Relaxed surfaces of Ce2Pt6Ga (C2/m)

Miller indices refer to the conventional cell with roughly a = 9.8 Å, b = 5.7 Å, c = 6.3 Å, beta = 103.9°. A slab's termination, or an adsorbate's site, needn't be the most stable one. Unless it was free, the lattice is the bulk crystal's, which may come from another functional.

A (001) slab (4 Ce, 2 Ga and 12 Pt atoms), relaxed in RPBE:
18
Lattice="5.6684 0 0 2.7907 4.9338 0 0 0 25.6937" pbc="T T F"
Pt 6.932 2.443 7.866
Pt 5.539 4.83 7.866
Pt 8.288 4.834 7.885
Ce 4.101 2.392 8.844
Ga 1.297 0.757 9.756
Ce 6.919 4.035 10.662
Pt 2.726 1.59 11.651
Pt 5.49 1.59 11.673
Pt 4.087 3.996 11.673
Pt 1.204 0.702 14.042
Pt 4.108 0.702 14.02
Pt 2.634 3.23 14.02
Ce 5.471 3.191 15.031
Ga 2.633 1.536 15.937
Ce 8.288 4.834 16.85
Pt 4.101 2.392 17.809
Pt 6.85 2.396 17.828
Pt 5.457 4.783 17.828

A (001) slab with H added as an adsorbate (4 Ce, 2 Ga, 1 H and 12 Pt atoms, net moment 1.3 μB), relaxed in RPBE with the first 12 atoms held:
19
Lattice="5.6684 0 0 2.7907 4.9338 0 0 0 25.6937" pbc="T T F"
Pt 6.932 2.443 6.616
Pt 5.539 4.83 6.616
Pt 8.288 4.834 6.635
Ce 4.101 2.392 7.594
Ga 1.297 0.757 8.506
Ce 6.918 4.035 9.412
Pt 2.726 1.59 10.401
Pt 5.49 1.59 10.423
Pt 4.087 3.996 10.423
Pt 1.204 0.702 12.792
Pt 4.108 0.702 12.77
Pt 2.634 3.23 12.77
Ce 5.467 3.189 13.754
Ga 2.636 1.537 14.698
Ce 8.305 4.844 15.594
Pt 4.08 2.38 16.564
Pt 6.813 2.424 16.625
Pt 5.464 4.737 16.625
H 1.531 0.893 17.472

A (001) slab with H added as an adsorbate (4 Ce, 2 Ga, 1 H and 12 Pt atoms, net moment 0.2 μB), relaxed in RPBE with the first 12 atoms held:
19
Lattice="5.6684 0 0 2.7907 4.9338 0 0 0 25.6937" pbc="T T F"
Pt 6.932 2.443 6.616
Pt 5.539 4.83 6.616
Pt 8.288 4.834 6.635
Ce 4.101 2.392 7.594
Ga 1.297 0.757 8.506
Ce 6.918 4.035 9.412
Pt 2.726 1.59 10.401
Pt 5.49 1.59 10.423
Pt 4.087 3.996 10.423
Pt 1.204 0.702 12.792
Pt 4.108 0.702 12.77
Pt 2.634 3.23 12.77
Ce 5.472 3.192 13.692
Ga 2.639 1.539 14.694
Ce 8.291 4.836 15.604
Pt 4.121 2.404 16.615
Pt 6.837 2.406 16.637
Pt 5.461 4.766 16.637
H 2.638 1.539 17.415

A (001) slab with H added as an adsorbate (4 Ce, 2 Ga, 1 H and 12 Pt atoms, net moment 1.4 μB), relaxed in RPBE with the first 12 atoms held:
19
Lattice="5.6684 0 0 2.7907 4.9338 0 0 0 25.6937" pbc="T T F"
Pt 6.932 2.443 6.616
Pt 5.539 4.83 6.616
Pt 8.288 4.834 6.635
Ce 4.101 2.392 7.594
Ga 1.297 0.757 8.506
Ce 6.918 4.035 9.412
Pt 2.726 1.59 10.401
Pt 5.49 1.59 10.423
Pt 4.087 3.996 10.423
Pt 1.204 0.702 12.792
Pt 4.108 0.702 12.77
Pt 2.634 3.23 12.77
Ce 5.471 3.191 13.776
Ga 2.637 1.538 14.673
Ce 8.285 4.832 15.594
Pt 4.053 2.364 16.632
Pt 6.894 2.364 16.652
Pt 5.451 4.837 16.652
H 5.46 3.184 17.487

A (001) slab with CH3 added as an adsorbate (1 C, 4 Ce, 2 Ga, 3 H and 12 Pt atoms, net moment 1.3 μB), relaxed in RPBE with the first 12 atoms held:
22
Lattice="5.6684 0 0 2.7907 4.9338 0 0 0 25.6937" pbc="T T F"
Pt 6.932 2.443 6.616
Pt 5.539 4.83 6.616
Pt 8.288 4.834 6.635
Ce 4.101 2.392 7.594
Ga 1.297 0.757 8.506
Ce 6.918 4.035 9.412
Pt 2.726 1.59 10.401
Pt 5.49 1.59 10.423
Pt 4.087 3.996 10.423
Pt 1.204 0.702 12.792
Pt 4.108 0.702 12.77
Pt 2.634 3.23 12.77
Ce 5.45 3.179 13.762
Ga 2.663 1.555 14.718
Ce 8.225 4.799 15.647
Pt 6.707 2.333 16.556
Pt 5.331 4.703 16.558
Pt 3.934 2.311 16.795
C 3.914 2.322 18.933
H 4.166 1.311 19.282
H 2.907 2.581 19.282
H 4.643 3.04 19.325
